Relaxed structures from a DFT study of the reaction SnH4(g) → SnH3* + H* (dissociative adsorption; SnH3 goes to the Ge atom and H to the Si atom) at the two atoms of one dimer (bare Si and bare Ge) on clean Si(001)-2×1

They can include metastable forms and reference structures, such as a clean host or a free molecule. Learned potentials proposed many of the starting structures, and made any amorphous part.

A slab (GeH36Si111Sn), relaxed in r2SCAN+rVV10 with the first 64 atoms held:
149
Lattice="15.3748 0 0 0 15.3748 0 0 0 25" pbc="T T F"
H 1.922 0.789 6
H 5.766 0.789 6
H 9.609 0.789 6
H 13.453 0.789 6
H 1.922 3.055 6
H 5.766 3.055 6
H 9.609 3.055 6
H 13.453 3.055 6
H 1.922 4.633 6
H 5.766 4.633 6
H 9.609 4.633 6
H 13.453 4.633 6
H 1.922 6.899 6
H 5.766 6.899 6
H 9.609 6.899 6
H 13.453 6.899 6
H 1.922 8.476 6
H 5.766 8.476 6
H 9.609 8.476 6
H 13.453 8.476 6
H 1.922 10.742 6
H 5.766 10.742 6
H 9.609 10.742 6
H 13.453 10.742 6
H 1.922 12.32 6
H 5.766 12.32 6
H 9.609 12.32 6
H 13.453 12.32 6
H 1.922 14.586 6
H 5.766 14.586 6
H 9.609 14.586 6
H 13.453 14.586 6
Si 1.922 1.922 6.968
Si 5.766 1.922 6.968
Si 9.609 1.922 6.968
Si 13.453 1.922 6.968
Si 1.922 5.766 6.968
Si 5.766 5.766 6.968
Si 9.609 5.766 6.968
Si 13.453 5.766 6.968
Si 1.922 9.609 6.968
Si 5.766 9.609 6.968
Si 9.609 9.609 6.968
Si 13.453 9.609 6.968
Si 1.922 13.453 6.968
Si 5.766 13.453 6.968
Si 9.609 13.453 6.968
Si 13.453 13.453 6.968
Si 0 1.922 8.327
Si 3.844 1.922 8.327
Si 7.687 1.922 8.327
Si 11.531 1.922 8.327
Si 0 5.766 8.327
Si 3.844 5.766 8.327
Si 7.687 5.766 8.327
Si 11.531 5.766 8.327
Si 0 9.609 8.327
Si 3.844 9.609 8.327
Si 7.687 9.609 8.327
Si 11.531 9.609 8.327
Si 0 13.453 8.327
Si 3.844 13.453 8.327
Si 7.687 13.453 8.327
Si 11.531 13.453 8.327
Si 3.915 0 9.681
Si 7.676 0 9.681
Si 11.591 0 9.679
Si 15.356 0 9.69
Si 3.868 3.847 9.692
Si 7.642 3.842 9.682
Si 11.535 3.842 9.684
Si 15.306 3.844 9.684
Si 3.917 7.687 9.678
Si 7.683 7.687 9.683
Si 11.583 7.687 9.68
Si 15.339 7.687 9.681
Si 3.868 11.528 9.692
Si 7.642 11.532 9.682
Si 11.535 11.533 9.684
Si 15.306 11.531 9.685
Si 1.961 0 10.938
Si 9.639 0 10.939
Si 1.887 3.843 10.947
Si 1.946 7.688 10.911
Si 1.887 11.532 10.947
Si 9.584 3.859 10.967
Si 9.641 7.687 10.955
Si 9.584 11.514 10.967
Si 5.8 0 11.138
Si 13.475 0 11.142
Si 5.755 3.839 11.133
Si 13.414 3.838 11.133
Si 5.803 7.687 11.135
Si 13.465 7.688 11.14
Si 5.755 11.536 11.134
Si 13.413 11.538 11.133
Si 1.927 1.921 12.277
Si 9.613 1.917 12.267
Si 1.916 5.789 12.258
Si 9.598 5.777 12.293
Si 1.916 9.586 12.259
Si 9.598 9.597 12.294
Si 1.927 13.454 12.277
Si 9.614 13.457 12.265
Si 5.789 1.919 12.546
Si 13.425 1.921 12.55
Si 5.839 5.758 12.533
Si 13.395 5.756 12.536
Si 5.839 9.616 12.533
Si 13.395 9.62 12.535
Si 5.789 13.456 12.546
Si 13.425 13.454 12.551
Si 3.789 5.795 13.727
Si 3.789 9.581 13.727
Si 3.762 1.803 13.803
Si 11.408 1.813 13.819
Si 0.089 2.015 13.79
Si 7.806 2.028 13.81
Si 0.055 5.639 13.769
Si 7.835 5.738 13.827
Si 11.402 5.886 13.834
Si 11.402 9.49 13.834
Si 7.834 9.636 13.828
Si 0.055 9.734 13.769
Si 7.806 13.346 13.809
Si 0.09 13.358 13.79
Si 3.762 13.574 13.804
Si 11.408 13.563 13.818
Si 0.99 -0.001 14.54
Si 8.684 -0.001 14.546
Si 2.85 3.814 14.526
Si 10.524 3.853 14.518
Si 0.795 7.686 14.543
Si 10.523 11.523 14.518
Si 2.85 11.563 14.526
Si 3.139 7.688 14.974
Si 8.408 7.686 15.026
Si 0.625 3.842 15.23
Si 8.308 3.864 15.229
Si 0.625 11.533 15.231
Si 8.307 11.51 15.228
Si 3.218 0.001 15.265
Si 10.906 0 15.282
Ge 10.901 7.688 15.438
H 7.72 7.685 16.357
Sn 3.927 7.677 17.434
H 4.858 6.269 17.689
H 4.872 9.073 17.703
H 2.582 7.679 18.486

A slab (GeH36Si111Sn), relaxed in r2SCAN+rVV10 with the first 64 atoms held:
149
Lattice="15.3748 0 0 0 15.3748 0 0 0 25" pbc="T T F"
H 1.922 0.789 6
H 5.766 0.789 6
H 9.609 0.789 6
H 13.453 0.789 6
H 1.922 3.055 6
H 5.766 3.055 6
H 9.609 3.055 6
H 13.453 3.055 6
H 1.922 4.633 6
H 5.766 4.633 6
H 9.609 4.633 6
H 13.453 4.633 6
H 1.922 6.899 6
H 5.766 6.899 6
H 9.609 6.899 6
H 13.453 6.899 6
H 1.922 8.476 6
H 5.766 8.476 6
H 9.609 8.476 6
H 13.453 8.476 6
H 1.922 10.742 6
H 5.766 10.742 6
H 9.609 10.742 6
H 13.453 10.742 6
H 1.922 12.32 6
H 5.766 12.32 6
H 9.609 12.32 6
H 13.453 12.32 6
H 1.922 14.586 6
H 5.766 14.586 6
H 9.609 14.586 6
H 13.453 14.586 6
Si 1.922 1.922 6.968
Si 5.766 1.922 6.968
Si 9.609 1.922 6.968
Si 13.453 1.922 6.968
Si 1.922 5.766 6.968
Si 5.766 5.766 6.968
Si 9.609 5.766 6.968
Si 13.453 5.766 6.968
Si 1.922 9.609 6.968
Si 5.766 9.609 6.968
Si 9.609 9.609 6.968
Si 13.453 9.609 6.968
Si 1.922 13.453 6.968
Si 5.766 13.453 6.968
Si 9.609 13.453 6.968
Si 13.453 13.453 6.968
Si 0 1.922 8.327
Si 3.844 1.922 8.327
Si 7.687 1.922 8.327
Si 11.531 1.922 8.327
Si 0 5.766 8.327
Si 3.844 5.766 8.327
Si 7.687 5.766 8.327
Si 11.531 5.766 8.327
Si 0 9.609 8.327
Si 3.844 9.609 8.327
Si 7.687 9.609 8.327
Si 11.531 9.609 8.327
Si 0 13.453 8.327
Si 3.844 13.453 8.327
Si 7.687 13.453 8.327
Si 11.531 13.453 8.327
Si 3.907 0 9.682
Si 7.673 0 9.685
Si 11.597 0 9.683
Si 15.358 0 9.688
Si 3.863 3.844 9.686
Si 7.628 3.844 9.685
Si 11.545 3.842 9.687
Si 15.315 3.841 9.679
Si 3.907 7.687 9.682
Si 7.661 7.688 9.679
Si 11.59 7.687 9.678
Si 15.36 7.687 9.685
Si 3.863 11.531 9.686
Si 7.628 11.531 9.686
Si 11.545 11.532 9.687
Si 15.315 11.534 9.68
Si 1.954 0.001 10.943
Si 9.643 0 10.94
Si 1.892 3.843 10.94
Si 1.954 7.687 10.942
Si 9.63 7.687 10.926
Si 1.893 11.531 10.941
Si 9.58 3.845 10.953
Si 9.58 11.529 10.954
Si 5.794 0 11.14
Si 13.481 0 11.146
Si 5.739 3.847 11.144
Si 13.429 3.833 11.134
Si 5.789 7.688 11.144
Si 13.478 7.688 11.134
Si 5.74 11.528 11.144
Si 13.428 11.541 11.134
Si 1.922 1.923 12.27
Si 9.607 1.917 12.276
Si 1.924 5.764 12.269
Si 9.573 5.777 12.254
Si 1.924 9.61 12.269
Si 9.574 9.597 12.257
Si 1.922 13.452 12.268
Si 9.608 13.458 12.274
Si 5.763 1.922 12.548
Si 13.469 5.758 12.53
Si 13.468 9.617 12.531
Si 5.764 13.454 12.548
Si 13.45 1.92 12.559
Si 5.774 5.766 12.556
Si 5.774 9.609 12.557
Si 13.451 13.455 12.559
Si 11.421 5.786 13.734
Si 11.422 9.588 13.737
Si 3.739 1.819 13.805
Si 11.421 1.797 13.819
Si 0.108 2.029 13.809
Si 7.787 2.02 13.808
Si 0.109 5.654 13.803
Si 7.809 5.714 13.8
Si 3.741 5.873 13.803
Si 3.741 9.503 13.802
Si 0.109 9.719 13.803
Si 7.81 9.661 13.802
Si 0.109 13.346 13.807
Si 7.788 13.355 13.806
Si 3.738 13.559 13.803
Si 11.421 13.58 13.817
Si 0.998 0.001 14.54
Si 2.854 3.848 14.54
Si 10.495 3.803 14.533
Si 0.982 7.687 14.543
Si 2.855 11.529 14.538
Si 10.496 11.573 14.53
Si 8.674 0.001 14.554
Si 8.319 7.687 14.993
Ge 10.769 7.686 15.058
Si 8.282 3.86 15.227
Si 8.285 11.517 15.227
Si 3.222 0.001 15.262
Si 10.901 0 15.288
Si 0.629 3.845 15.268
Si 3.209 7.688 15.259
Si 0.63 11.53 15.265
H 7.807 7.685 16.394
H 13.792 7.766 16.797
Sn 12.143 7.657 17.271
H 11.905 6.188 18.114
H 11.759 8.986 18.274

A slab (GeH36Si111Sn), relaxed in r2SCAN+rVV10 with the first 64 atoms held:
149
Lattice="15.3748 0 0 0 15.3748 0 0 0 25" pbc="T T F"
H 1.922 0.789 6
H 5.766 0.789 6
H 9.609 0.789 6
H 13.453 0.789 6
H 1.922 3.055 6
H 5.766 3.055 6
H 9.609 3.055 6
H 13.453 3.055 6
H 1.922 4.633 6
H 5.766 4.633 6
H 9.609 4.633 6
H 13.453 4.633 6
H 1.922 6.899 6
H 5.766 6.899 6
H 9.609 6.899 6
H 13.453 6.899 6
H 1.922 8.476 6
H 5.766 8.476 6
H 9.609 8.476 6
H 13.453 8.476 6
H 1.922 10.742 6
H 5.766 10.742 6
H 9.609 10.742 6
H 13.453 10.742 6
H 1.922 12.32 6
H 5.766 12.32 6
H 9.609 12.32 6
H 13.453 12.32 6
H 1.922 14.586 6
H 5.766 14.586 6
H 9.609 14.586 6
H 13.453 14.586 6
Si 1.922 1.922 6.968
Si 5.766 1.922 6.968
Si 9.609 1.922 6.968
Si 13.453 1.922 6.968
Si 1.922 5.766 6.968
Si 5.766 5.766 6.968
Si 9.609 5.766 6.968
Si 13.453 5.766 6.968
Si 1.922 9.609 6.968
Si 5.766 9.609 6.968
Si 9.609 9.609 6.968
Si 13.453 9.609 6.968
Si 1.922 13.453 6.968
Si 5.766 13.453 6.968
Si 9.609 13.453 6.968
Si 13.453 13.453 6.968
Si 0 1.922 8.327
Si 3.844 1.922 8.327
Si 7.687 1.922 8.327
Si 11.531 1.922 8.327
Si 0 5.766 8.327
Si 3.844 5.766 8.327
Si 7.687 5.766 8.327
Si 11.531 5.766 8.327
Si 0 9.609 8.327
Si 3.844 9.609 8.327
Si 7.687 9.609 8.327
Si 11.531 9.609 8.327
Si 0 13.453 8.327
Si 3.844 13.453 8.327
Si 7.687 13.453 8.327
Si 11.531 13.453 8.327
Si 3.908 0 9.682
Si 7.672 0 9.686
Si 11.597 0 9.682
Si 15.359 0 9.686
Si 3.863 3.843 9.686
Si 7.627 3.843 9.686
Si 11.544 3.842 9.687
Si 15.315 3.842 9.679
Si 3.907 7.687 9.683
Si 7.66 7.687 9.679
Si 11.59 7.687 9.678
Si 15.36 7.687 9.685
Si 3.863 11.531 9.686
Si 7.627 11.532 9.686
Si 11.544 11.532 9.687
Si 15.315 11.533 9.679
Si 1.954 0 10.941
Si 9.643 0 10.941
Si 1.892 3.843 10.939
Si 1.953 7.687 10.943
Si 9.63 7.688 10.925
Si 1.892 11.531 10.941
Si 9.58 3.846 10.954
Si 9.58 11.529 10.953
Si 5.794 0 11.143
Si 13.482 0 11.144
Si 5.739 3.846 11.146
Si 13.428 3.835 11.132
Si 5.789 7.688 11.146
Si 13.478 7.688 11.134
Si 5.739 11.529 11.146
Si 13.428 11.54 11.132
Si 1.919 1.923 12.268
Si 9.609 1.917 12.277
Si 1.921 5.764 12.269
Si 9.573 5.779 12.254
Si 1.921 9.61 12.27
Si 9.573 9.598 12.256
Si 1.92 13.453 12.268
Si 9.609 13.457 12.275
Si 13.468 5.758 12.531
Si 13.468 9.617 12.53
Si 5.762 1.921 12.553
Si 13.452 1.921 12.555
Si 5.773 5.765 12.557
Si 5.773 9.611 12.556
Si 5.763 13.454 12.553
Si 13.452 13.454 12.555
Si 11.422 5.789 13.736
Si 11.421 9.584 13.736
Si 3.733 1.816 13.805
Si 11.426 1.796 13.817
Si 0.106 2.03 13.806
Si 7.789 2.019 13.811
Si 0.107 5.653 13.807
Si 7.809 5.715 13.8
Si 3.739 5.872 13.801
Si 3.74 9.505 13.802
Si 0.106 9.719 13.807
Si 7.808 9.662 13.801
Si 0.106 13.344 13.805
Si 7.79 13.356 13.809
Si 3.734 13.561 13.806
Si 11.425 13.576 13.815
Si 0.987 0 14.541
Si 2.851 3.846 14.539
Si 10.501 3.803 14.529
Si 0.985 7.686 14.538
Si 2.852 11.531 14.54
Si 10.501 11.57 14.53
Si 8.684 0 14.553
Si 8.32 7.688 14.989
Ge 10.768 7.687 15.06
Si 8.292 3.861 15.225
Si 8.291 11.515 15.226
Si 3.211 0.001 15.264
Si 0.626 3.842 15.271
Si 3.209 7.688 15.256
Si 0.627 11.532 15.268
Si 10.912 15.373 15.287
H 7.813 7.688 16.392
Sn 12.043 7.691 17.338
H 13.056 6.311 17.384
H 13.016 9.1 17.409
H 10.974 7.665 18.669

A slab (GeH36Si111Sn), relaxed in r2SCAN+rVV10 with the first 64 atoms held:
149
Lattice="15.3748 0 0 0 15.3748 0 0 0 25" pbc="T T F"
H 1.922 0.789 6
H 5.766 0.789 6
H 9.609 0.789 6
H 13.453 0.789 6
H 1.922 3.055 6
H 5.766 3.055 6
H 9.609 3.055 6
H 13.453 3.055 6
H 1.922 4.633 6
H 5.766 4.633 6
H 9.609 4.633 6
H 13.453 4.633 6
H 1.922 6.899 6
H 5.766 6.899 6
H 9.609 6.899 6
H 13.453 6.899 6
H 1.922 8.476 6
H 5.766 8.476 6
H 9.609 8.476 6
H 13.453 8.476 6
H 1.922 10.742 6
H 5.766 10.742 6
H 9.609 10.742 6
H 13.453 10.742 6
H 1.922 12.32 6
H 5.766 12.32 6
H 9.609 12.32 6
H 13.453 12.32 6
H 1.922 14.586 6
H 5.766 14.586 6
H 9.609 14.586 6
H 13.453 14.586 6
Si 1.922 1.922 6.968
Si 5.766 1.922 6.968
Si 9.609 1.922 6.968
Si 13.453 1.922 6.968
Si 1.922 5.766 6.968
Si 5.766 5.766 6.968
Si 9.609 5.766 6.968
Si 13.453 5.766 6.968
Si 1.922 9.609 6.968
Si 5.766 9.609 6.968
Si 9.609 9.609 6.968
Si 13.453 9.609 6.968
Si 1.922 13.453 6.968
Si 5.766 13.453 6.968
Si 9.609 13.453 6.968
Si 13.453 13.453 6.968
Si 0 1.922 8.327
Si 3.844 1.922 8.327
Si 7.687 1.922 8.327
Si 11.531 1.922 8.327
Si 0 5.766 8.327
Si 3.844 5.766 8.327
Si 7.687 5.766 8.327
Si 11.531 5.766 8.327
Si 0 9.609 8.327
Si 3.844 9.609 8.327
Si 7.687 9.609 8.327
Si 11.531 9.609 8.327
Si 0 13.453 8.327
Si 3.844 13.453 8.327
Si 7.687 13.453 8.327
Si 11.531 13.453 8.327
Si 3.908 0 9.682
Si 7.673 0 9.687
Si 11.596 0 9.682
Si 15.359 0 9.688
Si 3.864 3.843 9.685
Si 7.628 3.843 9.686
Si 11.544 3.843 9.686
Si 15.315 3.841 9.678
Si 3.906 7.687 9.682
Si 7.659 7.688 9.679
Si 11.588 7.687 9.678
Si 15.359 7.688 9.685
Si 3.863 11.531 9.687
Si 7.627 11.531 9.686
Si 11.544 11.532 9.686
Si 15.315 11.533 9.679
Si 1.955 0.002 10.944
Si 9.644 0.003 10.943
Si 1.893 3.844 10.938
Si 1.953 7.689 10.942
Si 9.628 7.689 10.926
Si 1.892 11.531 10.941
Si 9.581 3.848 10.953
Si 9.58 11.53 10.953
Si 5.793 0 11.143
Si 13.48 0 11.145
Si 5.74 3.847 11.145
Si 13.428 3.834 11.13
Si 5.788 7.687 11.146
Si 13.476 7.687 11.133
Si 5.739 11.527 11.146
Si 13.428 11.54 11.131
Si 1.924 1.926 12.27
Si 9.612 1.922 12.278
Si 1.922 5.765 12.265
Si 9.572 5.779 12.255
Si 1.921 9.611 12.271
Si 9.572 9.599 12.257
Si 1.92 13.452 12.267
Si 9.609 13.458 12.276
Si 13.467 5.757 12.528
Si 13.467 9.617 12.529
Si 5.764 1.922 12.55
Si 13.45 1.921 12.555
Si 5.773 5.765 12.558
Si 5.772 9.608 12.558
Si 5.763 13.453 12.551
Si 13.451 13.452 12.556
Si 11.421 5.786 13.733
Si 11.422 9.588 13.736
Si 3.74 1.818 13.808
Si 11.428 1.8 13.822
Si 0.106 2.029 13.803
Si 7.79 2.02 13.807
Si 0.108 5.653 13.798
Si 7.81 5.712 13.804
Si 3.737 5.871 13.8
Si 3.739 9.502 13.805
Si 0.106 9.717 13.804
Si 7.808 9.662 13.804
Si 0.106 13.342 13.805
Si 7.788 13.352 13.808
Si 3.735 13.553 13.804
Si 11.424 13.574 13.817
Si 2.851 3.845 14.543
Si 10.496 3.803 14.535
Si 0.977 7.684 14.544
Si 2.848 11.525 14.541
Si 10.493 11.57 14.533
Si 0.988 15.373 14.537
Si 8.679 15.372 14.55
Si 8.323 7.687 14.994
Ge 10.772 7.686 15.056
Si 8.283 3.857 15.233
Si 8.281 11.515 15.234
Si 0.621 3.843 15.265
Si 3.205 7.685 15.258
Si 0.622 11.529 15.267
Si 3.21 15.372 15.255
Si 10.905 15.373 15.282
H 7.821 7.688 16.399
H 13.8 7.618 16.808
Sn 12.144 7.687 17.272
H 11.777 6.319 18.231
H 11.877 9.126 18.158

A slab (GeH36Si111Sn), relaxed in r2SCAN+rVV10 with the first 64 atoms held:
149
Lattice="15.3748 0 0 0 15.3748 0 0 0 25" pbc="T T F"
H 1.922 0.789 6
H 5.766 0.789 6
H 9.609 0.789 6
H 13.453 0.789 6
H 1.922 3.055 6
H 5.766 3.055 6
H 9.609 3.055 6
H 13.453 3.055 6
H 1.922 4.633 6
H 5.766 4.633 6
H 9.609 4.633 6
H 13.453 4.633 6
H 1.922 6.899 6
H 5.766 6.899 6
H 9.609 6.899 6
H 13.453 6.899 6
H 1.922 8.476 6
H 5.766 8.476 6
H 9.609 8.476 6
H 13.453 8.476 6
H 1.922 10.742 6
H 5.766 10.742 6
H 9.609 10.742 6
H 13.453 10.742 6
H 1.922 12.32 6
H 5.766 12.32 6
H 9.609 12.32 6
H 13.453 12.32 6
H 1.922 14.586 6
H 5.766 14.586 6
H 9.609 14.586 6
H 13.453 14.586 6
Si 1.922 1.922 6.968
Si 5.766 1.922 6.968
Si 9.609 1.922 6.968
Si 13.453 1.922 6.968
Si 1.922 5.766 6.968
Si 5.766 5.766 6.968
Si 9.609 5.766 6.968
Si 13.453 5.766 6.968
Si 1.922 9.609 6.968
Si 5.766 9.609 6.968
Si 9.609 9.609 6.968
Si 13.453 9.609 6.968
Si 1.922 13.453 6.968
Si 5.766 13.453 6.968
Si 9.609 13.453 6.968
Si 13.453 13.453 6.968
Si 0 1.922 8.327
Si 3.844 1.922 8.327
Si 7.687 1.922 8.327
Si 11.531 1.922 8.327
Si 0 5.766 8.327
Si 3.844 5.766 8.327
Si 7.687 5.766 8.327
Si 11.531 5.766 8.327
Si 0 9.609 8.327
Si 3.844 9.609 8.327
Si 7.687 9.609 8.327
Si 11.531 9.609 8.327
Si 0 13.453 8.327
Si 3.844 13.453 8.327
Si 7.687 13.453 8.327
Si 11.531 13.453 8.327
Si 3.91 0 9.683
Si 7.673 0 9.687
Si 11.596 0 9.681
Si 15.36 0 9.686
Si 3.865 3.843 9.687
Si 7.628 3.843 9.687
Si 11.543 3.843 9.686
Si 15.315 3.842 9.678
Si 3.907 7.687 9.683
Si 7.659 7.687 9.679
Si 11.589 7.687 9.678
Si 15.36 7.687 9.684
Si 3.864 11.531 9.687
Si 7.628 11.532 9.687
Si 11.544 11.532 9.686
Si 15.315 11.533 9.678
Si 1.955 0 10.941
Si 9.644 0 10.942
Si 1.892 3.843 10.938
Si 1.952 7.687 10.943
Si 9.628 7.687 10.925
Si 1.892 11.531 10.939
Si 9.581 3.846 10.956
Si 9.58 11.529 10.955
Si 5.795 0 11.145
Si 13.482 0.001 11.141
Si 5.741 3.845 11.148
Si 13.428 3.836 11.13
Si 5.789 7.688 11.147
Si 13.477 7.688 11.131
Si 5.74 11.53 11.148
Si 13.428 11.54 11.13
Si 1.92 1.923 12.267
Si 9.613 1.917 12.278
Si 1.92 5.764 12.268
Si 9.573 5.779 12.256
Si 1.919 9.611 12.268
Si 9.572 9.596 12.255
Si 1.921 13.452 12.267
Si 9.613 13.457 12.277
Si 13.452 1.922 12.55
Si 13.468 5.759 12.528
Si 13.467 9.616 12.527
Si 5.764 1.92 12.557
Si 5.773 5.764 12.56
Si 5.773 9.61 12.559
Si 5.765 13.455 12.557
Si 13.452 13.454 12.55
Si 11.423 5.792 13.734
Si 11.422 9.584 13.732
Si 3.731 1.815 13.807
Si 11.433 1.797 13.817
Si 0.103 2.032 13.801
Si 7.794 2.016 13.814
Si 0.104 5.652 13.804
Si 7.811 5.713 13.804
Si 3.736 5.871 13.801
Si 3.736 9.505 13.801
Si 0.103 9.72 13.804
Si 7.81 9.662 13.804
Si 0.104 13.343 13.8
Si 7.795 13.357 13.814
Si 3.732 13.561 13.807
Si 11.432 13.578 13.816
Si 0.979 0 14.536
Si 2.844 3.846 14.539
Si 10.511 3.804 14.53
Si 0.98 7.687 14.537
Si 2.846 11.531 14.539
Si 10.51 11.571 14.531
Si 8.698 -0.001 14.555
Si 8.324 7.688 14.993
Ge 10.773 7.689 15.061
Si 8.302 3.859 15.225
Si 8.301 11.515 15.227
Si 3.2 0.001 15.262
Si 10.926 0 15.291
Si 0.617 3.841 15.271
Si 3.204 7.688 15.253
Si 0.619 11.533 15.267
H 7.816 7.687 16.397
Sn 12.097 7.707 17.311
H 13.093 9.101 17.326
H 13.093 6.314 17.352
H 11.069 7.722 18.674

A slab (GeH36Si111Sn), relaxed in r2SCAN+rVV10 with the first 64 atoms held:
149
Lattice="15.3748 0 0 0 15.3748 0 0 0 25" pbc="T T F"
H 1.922 0.789 6
H 5.766 0.789 6
H 9.609 0.789 6
H 13.453 0.789 6
H 1.922 3.055 6
H 5.766 3.055 6
H 9.609 3.055 6
H 13.453 3.055 6
H 1.922 4.633 6
H 5.766 4.633 6
H 9.609 4.633 6
H 13.453 4.633 6
H 1.922 6.899 6
H 5.766 6.899 6
H 9.609 6.899 6
H 13.453 6.899 6
H 1.922 8.476 6
H 5.766 8.476 6
H 9.609 8.476 6
H 13.453 8.476 6
H 1.922 10.742 6
H 5.766 10.742 6
H 9.609 10.742 6
H 13.453 10.742 6
H 1.922 12.32 6
H 5.766 12.32 6
H 9.609 12.32 6
H 13.453 12.32 6
H 1.922 14.586 6
H 5.766 14.586 6
H 9.609 14.586 6
H 13.453 14.586 6
Si 1.922 1.922 6.968
Si 5.766 1.922 6.968
Si 9.609 1.922 6.968
Si 13.453 1.922 6.968
Si 1.922 5.766 6.968
Si 5.766 5.766 6.968
Si 9.609 5.766 6.968
Si 13.453 5.766 6.968
Si 1.922 9.609 6.968
Si 5.766 9.609 6.968
Si 9.609 9.609 6.968
Si 13.453 9.609 6.968
Si 1.922 13.453 6.968
Si 5.766 13.453 6.968
Si 9.609 13.453 6.968
Si 13.453 13.453 6.968
Si 0 1.922 8.327
Si 3.844 1.922 8.327
Si 7.687 1.922 8.327
Si 11.531 1.922 8.327
Si 0 5.766 8.327
Si 3.844 5.766 8.327
Si 7.687 5.766 8.327
Si 11.531 5.766 8.327
Si 0 9.609 8.327
Si 3.844 9.609 8.327
Si 7.687 9.609 8.327
Si 11.531 9.609 8.327
Si 0 13.453 8.327
Si 3.844 13.453 8.327
Si 7.687 13.453 8.327
Si 11.531 13.453 8.327
Si 3.908 0 9.682
Si 7.674 0 9.687
Si 11.596 0 9.683
Si 15.358 0 9.687
Si 3.862 3.843 9.685
Si 7.631 3.844 9.687
Si 11.546 3.842 9.686
Si 15.314 3.842 9.68
Si 3.905 7.687 9.681
Si 7.661 7.687 9.679
Si 11.59 7.687 9.678
Si 15.358 7.687 9.686
Si 3.862 11.532 9.685
Si 7.63 11.531 9.687
Si 11.546 11.533 9.686
Si 15.313 11.533 9.68
Si 1.954 0 10.941
Si 9.644 0 10.944
Si 1.892 3.843 10.939
Si 1.952 7.688 10.942
Si 9.63 7.687 10.926
Si 1.892 11.531 10.939
Si 9.585 3.845 10.956
Si 9.585 11.529 10.955
Si 5.794 0 11.141
Si 13.48 0 11.146
Si 5.739 3.844 11.141
Si 13.427 3.837 11.136
Si 5.787 7.688 11.141
Si 13.475 7.688 11.137
Si 5.739 11.531 11.141
Si 13.427 11.539 11.136
Si 1.921 1.922 12.267
Si 9.61 1.917 12.28
Si 1.922 5.764 12.268
Si 9.579 5.778 12.257
Si 1.923 9.611 12.268
Si 9.58 9.596 12.256
Si 1.921 13.452 12.267
Si 9.61 13.456 12.278
Si 5.762 1.921 12.549
Si 5.769 5.763 12.548
Si 13.463 5.76 12.537
Si 5.769 9.612 12.547
Si 13.463 9.615 12.537
Si 5.763 13.455 12.549
Si 13.45 1.921 12.557
Si 13.45 13.454 12.558
Si 3.736 1.817 13.804
Si 11.425 1.796 13.822
Si 0.107 2.029 13.804
Si 7.786 2.02 13.81
Si 0.108 5.654 13.804
Si 7.804 5.714 13.783
Si 11.418 5.786 13.755
Si 3.741 5.872 13.8
Si 3.742 9.505 13.8
Si 11.418 9.59 13.755
Si 0.108 9.72 13.803
Si 7.805 9.661 13.783
Si 0.107 13.344 13.804
Si 7.787 13.355 13.809
Si 3.736 13.561 13.804
Si 11.424 13.58 13.821
Si 0.993 -0.001 14.537
Si 2.855 3.847 14.54
Si 10.493 3.799 14.533
Si 0.989 7.687 14.533
Si 2.855 11.531 14.54
Si 10.491 11.577 14.534
Si 8.679 0 14.553
Si 8.274 7.688 14.988
Ge 10.718 7.688 15.053
Si 8.281 3.867 15.22
Si 8.28 11.508 15.221
Si 3.215 0.001 15.262
Si 10.904 0 15.291
Si 0.628 3.841 15.266
Si 3.213 7.689 15.253
Si 0.629 11.532 15.266
H 11.319 7.689 16.465
Sn 7.19 7.694 17.328
H 6.226 6.291 17.503
H 6.191 9.075 17.476
H 8.359 7.72 18.576
